Relaxed point defects in MgHg3Se4 (P-43m)

Each is one defect in a periodic cell, named by the atoms that it adds and removes. Nearby atoms may have rearranged, and its site needn't be the most stable one. Unless it was free, the lattice is the bulk crystal's, which may come from another functional.

One interstitial H atom (HHg18Mg6Se24, charge +1), loosely relaxed in r2SCAN+rVV10:
49
Lattice="-6.0885 -6.0885 6.0885 -6.0885 6.0885 6.0885 -6.0885 0 -12.1769" pbc="T T T"
Se -7.607 1.454 -7.618
Hg -9.013 -2.971 -6.249
Mg -6.125 0.024 -6.073
Hg -9.167 2.983 -6.077
Se -10.507 -4.831 -4.834
Se -7.606 -1.473 -4.604
Se -10.755 1.483 -4.602
Se -4.698 1.478 -4.542
H -11.436 -3.953 -4.069
Hg -9.163 0.038 -3.085
Hg -3.088 -0.02 -3.054
Hg -6.089 -2.967 -3.01
Hg -12.212 3.067 -3.05
Hg -12.574 -2.533 -2.602
Se -13.66 1.413 -1.545
Se -7.616 1.492 -1.498
Se -4.612 -1.468 -1.439
Se -10.616 -1.426 -1.368
Se -10.757 4.583 -1.438
Mg -6.162 -0.012 -0.021
Hg -9.16 3.002 0.028
Hg -9.145 -3.183 0.104
Mg -12.183 0.043 0.054
Se -13.691 -1.498 1.454
Se -7.633 -1.482 1.472
Se -1.527 -1.499 1.468
Se -10.74 1.516 1.539
Se -4.707 1.476 1.476
Se -7.619 4.61 1.472
Hg -6.116 -2.971 3.048
Hg -9.185 -0.018 3.037
Hg -3.114 0.002 2.952
Hg -6.161 3.057 3.046
Hg -12.216 -2.976 3.104
Hg -15.157 -0.148 3.196
Se -7.589 -4.602 4.557
Se -4.617 -1.453 4.608
Se -13.673 1.504 4.592
Se -7.598 1.452 4.592
Se -4.61 4.557 4.582
Se -10.705 -1.472 4.651
Mg -6.185 5.995 5.98
Hg -9.202 -3.167 6.058
Mg -12.224 0.004 6.093
Mg -6.121 0 6.093
Hg -9.146 2.983 6.076
Se -7.658 -1.494 7.518
Se -10.773 1.519 7.565
Hg -9.251 0.019 9.078

One interstitial H atom (HHg18Mg6Se24, charge -1), relaxed in r2SCAN+rVV10:
49
Lattice="-6.0885 -6.0885 6.0885 -6.0885 6.0885 6.0885 -6.0885 0 -12.1769" pbc="T T T"
Se -7.603 -1.518 -10.631
Hg -8.995 0.054 -9.043
Se -10.667 -1.382 -7.556
Se -10.635 4.559 -7.574
Se -7.456 1.543 -7.495
Hg -9.271 -3.093 -6.057
Mg -6.013 0.046 -5.978
Hg -9.104 3.047 -6.033
Se -10.833 -4.763 -4.735
Se -7.632 -1.478 -4.665
Se -13.635 -1.399 -4.551
Se -10.674 1.48 -4.559
Se -4.387 1.241 -4.373
Hg -12.107 -3.08 -3.143
Hg -6.136 -3.022 -3.109
Hg -15.216 0.039 -2.965
Hg -9.101 -0.035 -2.985
Hg -12.163 3.049 -3.012
Hg -2.537 -0.358 -2.57
Se -7.64 -4.558 -1.527
Se -10.701 -1.527 -1.467
Se -4.728 -1.507 -1.467
Se -7.569 1.547 -1.518
Se -10.714 4.661 -1.473
Se -13.654 1.52 -1.417
Mg -12.175 -0.014 0.007
Mg -6.106 0.071 -0.026
Hg -9.179 3.058 -0.02
Hg -9.28 -3.179 0.098
Se -7.65 -1.41 1.373
Se -7.507 4.572 1.357
Se -13.613 -1.489 1.53
Se -4.503 1.447 1.454
Se -10.696 1.483 1.482
Hg -12.042 -3.143 2.929
Hg -6.051 -2.81 2.922
Hg -15.267 0.033 2.985
Hg -6.005 3.031 2.951
Hg -9.078 0.033 3.084
Se -7.514 -4.22 4.617
Se -10.754 -1.405 4.555
Se -7.557 1.561 4.607
H -7.516 4.849 4.672
Mg -6.385 5.952 5.8
Mg -12.216 0.079 6.033
Hg -9.195 -2.854 6.12
Mg -6.103 0.064 6.093
Hg -9.215 3.056 6.127
Se -10.739 1.472 7.621

One interstitial H atom (HHg18Mg6Se24, atomic moments summing to 0.6 μB), loosely relaxed in r2SCAN+rVV10:
49
Lattice="-6.0885 -6.0885 6.0885 -6.0885 6.0885 6.0885 -6.0885 0 -12.1769" pbc="T T T"
Se -7.634 1.421 -7.55
Hg -9.061 -2.956 -6.201
Hg -9.171 2.99 -6.106
Mg -6.161 -0.011 -6.048
Se -10.415 -4.959 -4.922
Se -7.639 -1.476 -4.553
Se -4.637 1.447 -4.6
Se -10.752 1.478 -4.605
H -11.276 -4.037 -4.027
Hg -12.204 3.089 -3.1
Hg -6.112 -2.999 -3
Hg -9.204 0.035 -3.019
Hg -3.086 -0.04 -3.031
Hg -12.275 -2.827 -2.883
Se -7.628 -4.571 -1.468
Se -13.656 1.488 -1.54
Se -7.582 1.508 -1.509
Se -4.64 -1.468 -1.432
Se -10.767 4.583 -1.438
Se -10.679 -1.33 -1.312
Hg -9.192 -3.04 0.046
Mg -6.158 0.009 0
Hg -9.165 2.983 -0.003
Mg -12.244 0.095 0.086
Se -7.634 4.618 1.448
Se -13.686 -1.519 1.461
Se -7.612 -1.466 1.502
Se -1.572 -1.468 1.49
Se -4.651 1.47 1.451
Se -10.734 1.526 1.553
Hg -12.168 -3.033 3.01
Hg -6.124 3.06 2.968
Hg -6.15 -3.043 3.052
Hg -9.168 -0.007 3.074
Hg -3.145 0.014 3.065
Hg -15.157 -0.15 3.188
Se -7.632 -4.606 4.602
Se -10.753 -1.47 4.611
Se -4.69 -1.485 4.631
Se -7.595 1.518 4.574
Se -4.645 4.552 4.572
Mg -6.201 5.985 5.996
Hg -9.175 -3.034 6.094
Mg -12.236 0.018 6.079
Mg -6.164 0.034 6.085
Hg -9.168 2.997 6.096
Se -7.684 -1.401 7.53
Se -10.776 1.501 7.572
Hg -9.222 0.026 9.14

One interstitial Na atom (Hg18Mg6NaSe24, charge -1), loosely relaxed in r2SCAN+rVV10:
49
Lattice="-6.0885 -6.0885 6.0885 -6.0885 6.0885 6.0885 -6.0885 0 -12.1769" pbc="T T T"
Se -7.568 1.467 -7.567
Se -10.719 4.616 -7.499
Hg -9.406 -2.532 -6.522
Hg -9.079 3.072 -6.073
Mg -12.138 -6.057 -5.998
Mg -6.205 -0.038 -5.974
Se -10.51 -4.608 -4.677
Se -7.584 -1.656 -4.581
Se -10.681 1.487 -4.619
Se -4.644 1.503 -4.605
Se -13.522 4.535 -4.503
Hg -12.16 -3.208 -3.196
Hg -9.067 -0.065 -3.13
Hg -3.013 0.023 -3.15
Hg -15.163 -0.11 -2.981
Hg -12.199 2.825 -2.905
Hg -5.681 -2.532 -2.732
Se -10.603 -1.67 -1.64
Se -7.562 1.49 -1.531
Se -13.669 1.318 -1.36
Se -10.868 4.374 -1.191
Se -4.201 -1.034 -1.012
Hg -9.074 -3.299 -0.184
Mg -12.007 -0.252 -0.146
Mg -6.127 0.138 0.121
Hg -9.125 2.808 0.147
Se -7.651 -1.552 1.317
Se -13.674 -1.411 1.49
Se -10.818 1.347 1.498
Se -4.602 1.657 1.52
Se -7.581 4.572 1.458
Na -13.76 1.68 1.583
Hg -6.137 -3.067 2.924
Hg -9.146 -0.11 2.933
Hg -2.95 0.038 2.883
Hg -12.188 -2.942 3.043
Hg -6.106 3.078 3.144
Hg -15.573 -0.219 3.311
Se -5.026 -1.03 4.171
Se -13.56 1.4 4.408
Se -7.482 -4.623 4.582
Se -10.675 -1.472 4.633
Se -7.718 1.516 4.562
Hg -9.077 -3.091 5.981
Mg -12.212 0.005 6.061
Mg -6.203 0.118 6.091
Hg -9.11 2.991 6.22
Se -7.556 -1.511 7.539
Se -10.684 1.396 7.616

One interstitial Na atom (Hg36Mg12NaSe48, charge +1), relaxed in r2SCAN+rVV10:
97
Lattice="6.0885 12.1769 6.0885 6.0885 6.0885 -12.1769 -6.0885 12.1769 -6.0885" pbc="T T T"
Hg 3.039 18.1 -15.218
Na 3.044 21.299 -15.217
Se 1.454 16.748 -13.634
Se 4.616 19.728 -13.636
Mg 6.081 12.17 -12.181
Hg 3.056 15.201 -12.16
Mg -0.01 18.25 -12.166
Mg 6.102 18.24 -12.157
Mg 6.095 24.349 -12.167
Hg 3.035 21.316 -12.009
Se 4.566 10.713 -10.721
Se 1.47 13.651 -10.702
Se 7.541 13.683 -10.722
Se -1.493 16.777 -10.694
Se 4.598 16.784 -10.692
Se 1.449 19.719 -10.663
Se 7.565 19.741 -10.698
Se 4.625 22.895 -10.656
Se 7.567 25.835 -10.696
Hg 5.918 9.128 -9.137
Hg 3.025 12.196 -9.12
Hg 0.012 15.234 -9.148
Hg 6.076 15.238 -9.116
Hg 3.055 18.257 -9.109
Hg 9.13 18.266 -9.132
Hg 6.104 21.292 -9.113
Hg 3.023 24.377 -9.109
Hg 6.062 27.375 -9.141
Se 1.48 10.687 -7.577
Se 7.558 10.701 -7.566
Se -1.455 13.625 -7.599
Se 4.615 13.646 -7.569
Se 1.478 16.777 -7.566
Se 7.571 16.785 -7.571
Se 4.611 19.739 -7.56
Se 1.481 22.868 -7.564
Se 7.57 22.877 -7.574
Se 4.607 25.828 -7.553
Se 4.578 7.537 -7.544
Hg -3.042 15.215 -6.252
Hg 3.027 9.141 -6.076
Mg 0.006 12.159 -6.094
Mg 6.076 12.179 -6.072
Hg 3.065 15.231 -6.102
Hg 9.114 15.235 -6.07
Mg 12.16 18.238 -6.101
Mg 0.012 18.266 -6.094
Mg 6.085 18.252 -6.087
Hg 3.045 21.305 -6.092
Hg 9.109 21.286 -6.113
Mg 6.085 24.34 -6.087
Se 1.472 7.563 -4.614
Se -1.464 10.661 -4.629
Se 4.607 10.686 -4.607
Se -4.623 13.643 -4.621
Se 1.51 13.629 -4.635
Se 7.561 13.654 -4.61
Se -1.474 16.785 -4.61
Se 4.607 16.778 -4.604
Se 10.691 16.784 -4.599
Se 1.477 19.742 -4.613
Se 7.56 19.739 -4.615
Se 4.606 22.862 -4.611
Hg 3.053 6.107 -3.057
Hg 9.101 18.25 -3.053
Hg 3.06 18.284 -3.06
Hg 0.019 21.326 -3.061
Hg 6.086 21.304 -3.052
Hg 3.032 24.338 -3.072
Hg -3.046 6.091 -3.044
Hg 0.016 9.116 -3.031
Hg 6.071 9.145 -3.017
Hg 3.066 12.167 -3.029
Hg 0.161 15.209 -3.034
Hg 6.084 15.219 -3.04
Se 1.457 4.623 -1.514
Se -1.479 7.564 -1.479
Se 4.606 7.557 -1.469
Se 1.481 10.697 -1.485
Se 4.616 13.651 -1.475
Se 1.515 16.804 -1.459
Se 7.563 16.775 -1.478
Se 4.62 19.738 -1.48
Se -1.452 19.775 -1.451
Se 1.487 22.874 -1.482
Hg 3.058 9.148 -0.012
Mg 6.086 12.165 0.003
Hg 3.062 15.202 0.017
Hg 9.122 15.216 0
Mg 6.086 18.252 0.002
Hg 3.034 21.285 -0.025
Se 4.602 10.696 1.486
Se 7.56 13.652 1.475
Se 4.601 16.787 1.485
Hg 3.049 6.256 3.047
Hg 6.067 15.202 3.026
Se 4.611 13.647 4.611

One interstitial Ag atom (AgHg18Mg6Se24, charge +1), relaxed in r2SCAN+rVV10:
49
Lattice="-6.0885 -6.0885 6.0885 -6.0885 6.0885 6.0885 -6.0885 0 -12.1769" pbc="T T T"
Se -7.576 1.462 -7.596
Hg -9.126 -3.018 -6.091
Mg -12.168 0.008 -6.087
Mg -6.097 0.007 -6.092
Hg -9.123 2.988 -6.103
Se -7.551 -1.495 -4.616
Se -10.683 1.472 -4.598
Se -4.589 1.476 -4.635
Se -10.782 -4.558 -4.544
Hg -12.077 3.182 -3.175
Hg -9.101 -0.02 -3.073
Hg -3.062 -0.006 -3.035
Hg -12.274 -2.897 -2.915
Hg -5.941 2.909 -2.905
Se -10.637 -1.464 -1.463
Se -4.614 -1.473 -1.482
Se -13.574 1.521 -1.549
Se -7.595 1.469 -1.468
Se -10.689 4.611 -1.466
Hg -9.092 -3.06 0.002
Ag -15.22 -0.012 0.008
Mg -12.116 0.014 0.006
Mg -6.09 -0.001 0.001
Mg -0.061 0.018 -0.004
Hg -9.124 3.047 0.013
Se -13.557 -1.545 1.526
Se -7.564 -1.478 1.479
Se -1.535 -1.469 1.461
Se -10.672 1.497 1.495
Se -4.58 1.473 1.46
Se -7.583 4.638 1.472
Hg -6.225 2.912 2.906
Hg -6.109 -3.038 3.043
Hg -9.12 -0.009 3.024
Hg -12.15 3.049 3.042
Hg -15.2 -0.014 3.088
Hg -3.084 -0.029 3.058
Se -7.591 -4.594 4.584
Se -4.623 -1.496 4.617
Se -10.681 -1.448 4.618
Se -13.64 1.492 4.588
Se -7.585 1.47 4.623
Se -4.703 4.553 4.56
Hg -9.13 -3.041 6.066
Mg -12.179 0.017 6.088
Hg -9.161 3.033 6.068
Se -7.577 -1.473 7.552
Se -10.713 1.501 7.574
Hg -9.161 -0.006 9.075

One interstitial Ag atom (AgHg18Mg6Se24, charge +3, atomic moments summing to 1.4 μB), relaxed in r2SCAN+rVV10:
49
Lattice="-6.0885 -6.0885 6.0885 -6.0885 6.0885 6.0885 -6.0885 0 -12.1769" pbc="T T T"
Se -7.581 1.438 -7.605
Hg -9.126 -2.996 -6.091
Mg -12.177 -0.004 -6.084
Mg -6.092 -0.005 -6.091
Hg -9.127 2.927 -6.101
Se -4.592 1.495 -4.656
Se -10.765 -4.586 -4.562
Se -7.544 -1.512 -4.615
Se -10.681 1.445 -4.585
Hg -12.068 3.17 -3.188
Hg -9.077 -0.041 -3.064
Hg -3.073 0.03 -3.035
Hg -12.284 -2.912 -2.91
Hg -5.898 2.914 -2.895
Se -10.627 -1.489 -1.487
Se -4.619 -1.447 -1.485
Se -13.593 1.497 -1.527
Se -7.598 1.495 -1.497
Se -10.694 4.589 -1.469
Hg -9.067 -3.045 0.013
Ag -15.22 -0.022 0.008
Mg -12.074 -0.001 -0.002
Mg -6.09 0.038 0.001
Mg -0.102 -0.001 0.005
Hg -9.093 3.058 0.027
Se -13.583 -1.54 1.496
Se -7.559 -1.453 1.482
Se -1.553 -1.496 1.483
Se -10.664 1.512 1.483
Se -4.574 1.496 1.492
Se -7.584 4.672 1.483
Hg -6.263 2.92 2.892
Hg -6.141 -3.04 3.026
Hg -9.108 0.026 3.022
Hg -15.193 -0.036 3.122
Hg -3.103 -0.049 3.056
Hg -12.116 3.047 3.057
Se -7.595 -4.583 4.595
Se -4.633 -1.513 4.62
Se -10.68 -1.414 4.607
Se -13.646 1.505 4.57
Se -7.579 1.49 4.642
Se -4.679 4.557 4.59
Hg -9.163 -3.036 6.044
Hg -9.189 3.042 6.049
Mg -12.178 0.047 6.089
Se -7.58 -1.499 7.552
Se -10.703 1.512 7.597
Hg -9.159 -0.026 9.045

One interstitial Ag atom (AgHg18Mg6Se24, charge -1), relaxed in r2SCAN+rVV10:
49
Lattice="-6.0885 -6.0885 6.0885 -6.0885 6.0885 6.0885 -6.0885 0 -12.1769" pbc="T T T"
Hg -9.142 -0.015 -9.082
Se -10.702 -1.5 -7.538
Se -7.589 1.429 -7.517
Hg -9.137 -3.107 -6.092
Mg -6.076 -0.034 -6.088
Hg -9.101 3.125 -6.116
Se -10.657 1.466 -4.686
Se -7.568 -1.511 -4.636
Se -4.568 1.408 -4.626
Se -10.86 -4.502 -4.538
Se -13.671 -1.397 -4.542
Hg -12.111 3.122 -3.205
Hg -2.986 -0.063 -3.069
Hg -9.132 -0.001 -3.121
Hg -12.254 -2.928 -2.871
Hg -5.926 2.903 -2.883
Se -10.694 4.672 -1.558
Se -4.603 -1.479 -1.499
Se -7.597 1.409 -1.452
Se -13.518 1.549 -1.542
Se -10.628 -1.415 -1.428
Hg -9.172 3.084 -0.132
Hg -9.142 -3.077 0.009
Ag -15.232 -0.055 0.023
Mg -6.092 -0.043 0.004
Mg -12.124 0.022 0.062
Se -1.538 -1.439 1.429
Se -4.568 1.418 1.434
Se -7.59 4.623 1.362
Se -7.587 -1.482 1.497
Se -10.638 1.531 1.486
Se -13.443 -1.59 1.605
Hg -6.221 2.9 2.881
Hg -15.161 0.036 2.962
Hg -12.153 3.056 3.023
Hg -6.11 -3.014 3.061
Hg -9.201 -0.055 3.054
Se -4.815 4.525 4.493
Se -7.62 -4.569 4.582
Se -7.6 1.413 4.612
Se -13.639 1.523 4.593
Se -10.667 -1.45 4.735
Mg -6.148 -6.05 6.046
Hg -9.118 3.021 6.049
Mg -6.095 -0.013 6.093
Mg -12.177 0.077 6.098
Hg -9.065 -3.01 6.185
Se -10.709 1.541 7.584
Hg -9.207 0.034 9.193

One interstitial Ag atom (AgHg18Mg6Se24, atomic moments summing to 0.7 μB), loosely relaxed in r2SCAN+rVV10:
49
Lattice="-6.0885 -6.0885 6.0885 -6.0885 6.0885 6.0885 -6.0885 0 -12.1769" pbc="T T T"
Hg -9.074 0.026 -9.157
Se -7.586 1.493 -7.545
Hg -9.314 -2.928 -6.15
Mg -6.076 0.013 -6.106
Hg -9.143 3.066 -6.048
Se -10.753 -4.631 -4.629
Se -7.546 -1.492 -4.646
Se -10.708 1.484 -4.607
Se -4.671 1.505 -4.575
Hg -12.261 -3.071 -3.089
Hg -9.073 0.036 -3.107
Hg -3.062 0.007 -3.128
Hg -12.211 3.034 -3.061
Hg -15.197 -0.031 -2.952
Hg -6.064 -2.919 -2.872
Se -10.544 -1.629 -1.633
Se -7.556 1.483 -1.487
Se -4.524 -1.426 -1.409
Se -13.606 1.446 -1.433
Se -10.723 4.528 -1.43
Mg -11.971 -0.181 -0.192
Mg -6.077 0.033 0.012
Mg -0.042 0.004 -0.047
Hg -9.12 2.975 0.048
Hg -9.115 -3.102 0.083
Se -13.607 -1.434 1.424
Ag -13.625 1.447 1.423
Se -7.585 -1.435 1.468
Se -10.754 1.434 1.466
Se -4.592 1.498 1.487
Se -7.564 4.596 1.481
Hg -6.143 -3.04 2.994
Hg -9.182 -0.007 3.047
Hg -6.084 3.038 3.036
Hg -12.211 -2.961 3.089
Hg -15.335 -0.049 3.164
Se -4.677 -1.403 4.519
Se -7.598 -4.603 4.562
Se -7.582 1.485 4.578
Se -4.634 4.594 4.621
Se -10.682 -1.472 4.656
Se -13.633 1.454 4.676
Hg -9.101 -3.06 6.092
Mg -6.112 0.034 6.083
Hg -9.119 2.974 6.123
Mg -12.133 0.002 6.151
Se -7.573 4.606 7.548
Se -7.59 -1.442 7.559
Se -10.665 1.474 7.641

One interstitial Ag atom (AgHg18Mg6Se24, charge +2, atomic moments summing to 0.7 μB), relaxed in r2SCAN+rVV10:
49
Lattice="-6.0885 -6.0885 6.0885 -6.0885 6.0885 6.0885 -6.0885 0 -12.1769" pbc="T T T"
Se -7.571 1.452 -7.6
Hg -9.127 -2.999 -6.093
Mg -6.085 0.007 -6.093
Hg -9.127 2.945 -6.099
Se -10.776 -4.563 -4.56
Se -7.537 -1.501 -4.62
Se -10.691 1.46 -4.587
Se -4.586 1.487 -4.642
Hg -12.077 3.186 -3.177
Hg -9.086 -0.032 -3.081
Hg -3.068 0.007 -3.035
Hg -12.279 -2.895 -2.914
Hg -5.918 2.909 -2.898
Se -10.625 -1.472 -1.475
Se -4.615 -1.461 -1.479
Se -13.58 1.516 -1.528
Se -7.594 1.48 -1.484
Se -10.684 4.609 -1.47
Hg -9.08 -3.059 -0.001
Ag -15.222 -0.019 0.009
Mg -12.086 0.01 -0.001
Mg -6.091 0.014 0.003
Mg -0.086 0.01 0.004
Hg -9.113 3.051 0.008
Se -13.563 -1.545 1.498
Se -7.563 -1.47 1.479
Se -1.55 -1.478 1.472
Se -10.665 1.507 1.489
Se -4.579 1.484 1.476
Se -7.585 4.65 1.476
Hg -6.248 2.912 2.896
Hg -6.129 -3.043 3.031
Hg -9.115 0.006 3.021
Hg -15.194 -0.023 3.086
Hg -3.094 -0.036 3.067
Hg -12.128 3.047 3.053
Se -7.595 -4.59 4.589
Se -4.639 -1.501 4.62
Se -10.681 -1.433 4.611
Se -13.639 1.494 4.576
Se -7.587 1.479 4.628
Se -4.697 4.547 4.586
Hg -9.141 -3.04 6.064
Mg -12.179 0.024 6.09
Mg -6.092 0.007 6.093
Hg -9.175 3.029 6.067
Se -7.585 -1.477 7.554
Se -10.71 1.5 7.589
Hg -9.161 -0.017 9.08

One interstitial O atom (Hg18Mg6OSe24, charge -2), loosely relaxed in r2SCAN+rVV10:
49
Lattice="-6.0885 -6.0885 6.0885 -6.0885 6.0885 6.0885 -6.0885 0 -12.1769" pbc="T T T"
Se -7.563 1.444 -7.667
Se -10.611 -1.605 -7.488
Mg -6.062 0.008 -6.161
Hg -9.121 2.911 -6.112
Hg -8.976 -3.269 -5.901
Se -4.518 1.411 -4.669
Se -10.941 -4.573 -4.594
Se -7.607 -1.291 -4.619
Se -10.731 1.431 -4.629
Hg -6.113 2.794 -3.107
Hg -12.122 3.137 -3.113
Hg -12.154 -2.893 -2.959
Hg -3.08 -0.151 -3.04
Hg -9.234 -0.05 -2.951
Se -13.642 1.513 -1.723
Se -4.739 -1.587 -1.601
Se -10.61 4.719 -1.627
Se -16.75 -1.485 -1.478
Se -7.578 1.421 -1.417
Se -7.617 -4.575 -1.285
Se -10.899 -1.285 -1.302
Hg -9.237 -2.891 -0.052
Mg -0.056 0.004 -0.061
Hg -9.146 3.155 -0.101
Mg -6.046 -0.059 -0.006
Mg -12.54 0.363 0.363
Se -13.657 -1.721 1.489
Se -7.534 -1.5 1.498
O -13.703 1.442 1.468
Se -4.579 1.433 1.48
Se -10.475 1.524 1.475
Se -7.504 4.56 1.49
Hg -15.058 0.195 2.841
Hg -12.433 2.831 2.827
Hg -6.042 -3.028 3.067
Hg -3.072 -0.125 3.063
Hg -9.102 -0.031 3.072
Hg -6.048 2.998 3.072
Se -7.614 -4.639 4.511
Se -10.756 -1.534 4.533
Se -7.541 1.455 4.64
Hg -9.172 -3.081 6.01
Hg -9.218 3.058 5.988
Mg -6.062 -0.078 6.059
Mg -12.17 -0.03 6.082
Se -7.609 -1.528 7.493
Se -10.714 1.475 7.532
Se -7.62 4.585 7.466
Hg -9.137 -0.007 9.049

One interstitial O atom (Hg18Mg6OSe24), loosely relaxed in r2SCAN+rVV10:
49
Lattice="-6.0885 -6.0885 6.0885 -6.0885 6.0885 6.0885 -6.0885 0 -12.1769" pbc="T T T"
Se -7.616 1.445 -7.66
Se -10.666 -1.531 -7.541
Mg -6.065 0.062 -6.173
Hg -8.844 -2.869 -6.116
Hg -9.129 2.981 -6.126
O -11.629 -4.631 -5.474
Se -13.64 -1.514 -4.578
Se -10.709 1.454 -4.637
Se -7.412 -1.351 -4.529
Se -10.44 -4.126 -4.324
Hg -3.243 -0.052 -3.239
Hg -9.128 0.045 -3.059
Hg -12.215 2.95 -3.053
Hg -6.087 -3.071 -2.943
Hg -12.214 -2.82 -2.738
Se -4.589 -1.486 -1.455
Se -13.729 1.419 -1.51
Se -7.546 1.503 -1.494
Se -10.739 4.547 -1.5
Se -10.603 -1.325 -1.32
Mg -0.194 -0.07 -0.164
Hg -8.987 -3 0.037
Mg -6.084 0.013 -0.012
Hg -9.137 3.014 -0.011
Mg -12.229 0.07 0.07
Se -10.739 -4.496 1.376
Se -13.684 -1.517 1.462
Se -7.482 -1.462 1.542
Se -10.71 1.517 1.521
Se -4.616 1.506 1.456
Se -7.592 4.591 1.461
Hg -15.345 -0.098 2.948
Hg -3.13 -0.072 2.953
Hg -9.164 -0.04 3.019
Hg -6.113 3.023 3.032
Hg -12.144 -2.994 3.071
Hg -6.079 -3.127 3.154
Se -7.757 -4.69 4.424
Se -13.735 1.431 4.563
Se -7.572 1.438 4.587
Se -4.631 4.563 4.607
Se -10.666 -1.487 4.652
Hg -9.028 -3.11 6.084
Mg -12.221 -0.004 6.055
Mg -6.098 -0.048 6.076
Hg -9.124 2.975 6.08
Se -10.749 1.477 7.546
Se -7.585 4.544 7.57
Hg -9.234 -0.066 9.059

One interstitial O atom (Hg18Mg6OSe24, charge +2), relaxed in r2SCAN+rVV10:
49
Lattice="-6.0885 -6.0885 6.0885 -6.0885 6.0885 6.0885 -6.0885 0 -12.1769" pbc="T T T"
Se -7.679 1.338 -7.623
Mg -5.956 0.172 -6.14
Hg -9.097 -1.81 -5.993
Hg -9.244 2.869 -6.044
O -11.023 -4.726 -5.429
Se -9.352 -4.5 -5.112
Se -10.772 1.362 -4.467
Se -7.232 -1.242 -4.422
Hg -11.972 3.345 -3.294
Hg -3.068 -0.129 -2.973
Hg -15.376 -0.139 -2.852
Hg -9.031 0.059 -2.895
Hg -5.92 2.791 -2.938
Hg -12.588 -2.842 -2.759
Se -7.649 -4.601 -1.451
Se -10.69 -1.508 -1.54
Se -4.692 -1.548 -1.485
Se -10.642 4.687 -1.531
Se -7.58 1.544 -1.339
Se -14.061 1.46 -1.089
Mg -12.233 -0.086 -0.024
Mg -6.096 -0.029 0.02
Hg -9.104 -2.888 0.084
Hg -9.163 3.157 0.095
Se -13.483 -1.837 1.384
Se -10.695 1.424 1.377
Se -4.643 1.553 1.404
Se -10.514 -4.613 1.473
Se -1.569 -1.444 1.462
Se -7.541 4.639 1.515
Se -7.462 -1.522 1.58
Hg -3.274 -0.041 2.921
Hg -6.227 -3.419 3.032
Hg -9.167 -0.067 2.969
Hg -6.182 2.937 3.023
Hg -14.712 -0.42 3.124
Hg -12.105 2.8 3.078
Se -4.84 -1.467 4.528
Se -10.771 -1.43 4.567
Se -7.696 1.464 4.584
Se -7.749 -4.635 4.706
Se -4.736 4.437 4.699
Mg -6.12 -6.058 6.066
Hg -9.193 -2.882 6.08
Mg -12.181 0.051 6.109
Mg -6.195 0.074 6.079
Hg -9.186 3.038 6.067
Se -7.637 -1.396 7.618
Se -10.62 1.421 7.615

One interstitial O atom (Hg18Mg6OSe24, charge +4), loosely relaxed in r2SCAN+rVV10:
49
Lattice="-6.0885 -6.0885 6.0885 -6.0885 6.0885 6.0885 -6.0885 0 -12.1769" pbc="T T T"
Se -7.618 -1.144 -10.625
Se -7.707 1.321 -7.538
Hg -9.193 3.111 -6.257
Hg -9.187 -1.799 -6.069
Mg -6.156 -0.003 -5.939
O -10.541 -5.213 -5.2
Se -13.609 -1.37 -4.585
Se -10.559 1.407 -4.623
Se -7.479 -1.476 -4.312
Hg -12.002 3.257 -3.715
Hg -3.186 -0.034 -2.978
Hg -12.641 -3.001 -2.863
Hg -5.794 2.715 -2.851
Hg -9.155 0.013 -2.779
Se -10.739 -1.679 -1.569
Se -4.831 -1.54 -1.59
Se -7.553 -4.46 -1.419
Se -7.661 1.626 -1.419
Se -11.068 4.306 -1.325
Se -14.018 1.421 -1.158
Mg -12.166 -0.146 -0.152
Mg -6.192 0.028 -0.036
Mg -18.134 0.078 -0.037
Hg -9.015 -2.731 0.14
Hg -9.116 3.122 0.266
Se -14.955 0.989 1.009
Se -4.573 1.577 1.242
Se -10.532 1.178 1.344
Se -10.612 -4.538 1.363
Se -13.993 -1.187 1.485
Se -7.574 4.75 1.542
Se -7.352 -1.508 1.662
Hg -6.173 -3.709 2.841
Hg -6.229 2.809 2.806
Hg -11.862 2.663 2.882
Hg -3.498 0.095 3.066
Hg -8.985 -0.138 3.185
Hg -15.351 -0.138 4.348
Se -4.94 -1.555 4.486
Se -4.832 4.457 4.513
Se -10.814 -1.414 4.573
Se -7.68 1.625 4.636
Se -7.681 -4.638 4.681
Hg -9.053 -2.76 5.981
Mg -6.13 0.152 6.024
Hg -9.008 3.518 5.972
Mg -12.132 0.131 6.144
Se -10.402 1.546 7.413
Hg -9.391 -0.194 9.121

One interstitial O atom (Hg18Mg6OSe24, charge +1, atomic moments summing to 0.7 μB), loosely relaxed in r2SCAN+rVV10:
49
Lattice="-6.0885 -6.0885 6.0885 -6.0885 6.0885 6.0885 -6.0885 0 -12.1769" pbc="T T T"
Se -7.604 1.418 -7.662
Hg -8.809 -2.741 -6.326
Mg -6.065 0.041 -6.139
Hg -9.119 2.982 -6.114
O -11.524 -4.635 -5.379
Se -10.709 1.461 -4.63
Se -7.46 -1.416 -4.537
Se -10.359 -4.101 -4.249
Hg -3.204 -0.061 -3.196
Hg -9.143 0.038 -3.067
Hg -12.202 2.962 -3.04
Hg -12.395 -2.709 -2.707
Se -4.603 -1.493 -1.467
Se -13.736 1.395 -1.507
Se -7.564 1.482 -1.503
Se -10.731 4.552 -1.492
Se -10.61 -1.39 -1.355
Mg -6.098 -0.002 -0.02
Hg -9.117 3.012 -0.01
Hg -9.014 -3.052 0.066
Mg -12.209 0.046 0.062
Se -10.743 -4.531 1.42
Se -4.651 1.517 1.448
Se -13.669 -1.527 1.466
Se -7.511 -1.474 1.524
Se -10.694 1.502 1.498
Se -7.591 4.594 1.463
Hg -3.13 -0.034 2.897
Hg -15.264 -0.129 3.013
Hg -9.162 -0.046 3.017
Hg -6.136 3.038 3.047
Hg -6.11 -3.132 3.109
Hg -12.149 -3.015 3.095
Hg -12.141 2.981 3.129
Se -7.714 -4.692 4.47
Se -10.67 -1.485 4.64
Se -4.625 -1.492 4.584
Se -13.706 1.437 4.586
Se -7.581 1.436 4.58
Se -4.622 4.561 4.62
Mg -6.24 6.02 5.966
Hg -9.075 -3.117 6.06
Mg -12.205 -0.016 6.071
Mg -6.1 -0.013 6.08
Hg -9.11 2.998 6.052
Se -10.741 1.503 7.528
Se -7.594 -1.486 7.557
Se -7.577 4.549 7.578
Hg -9.287 -0.047 9.055
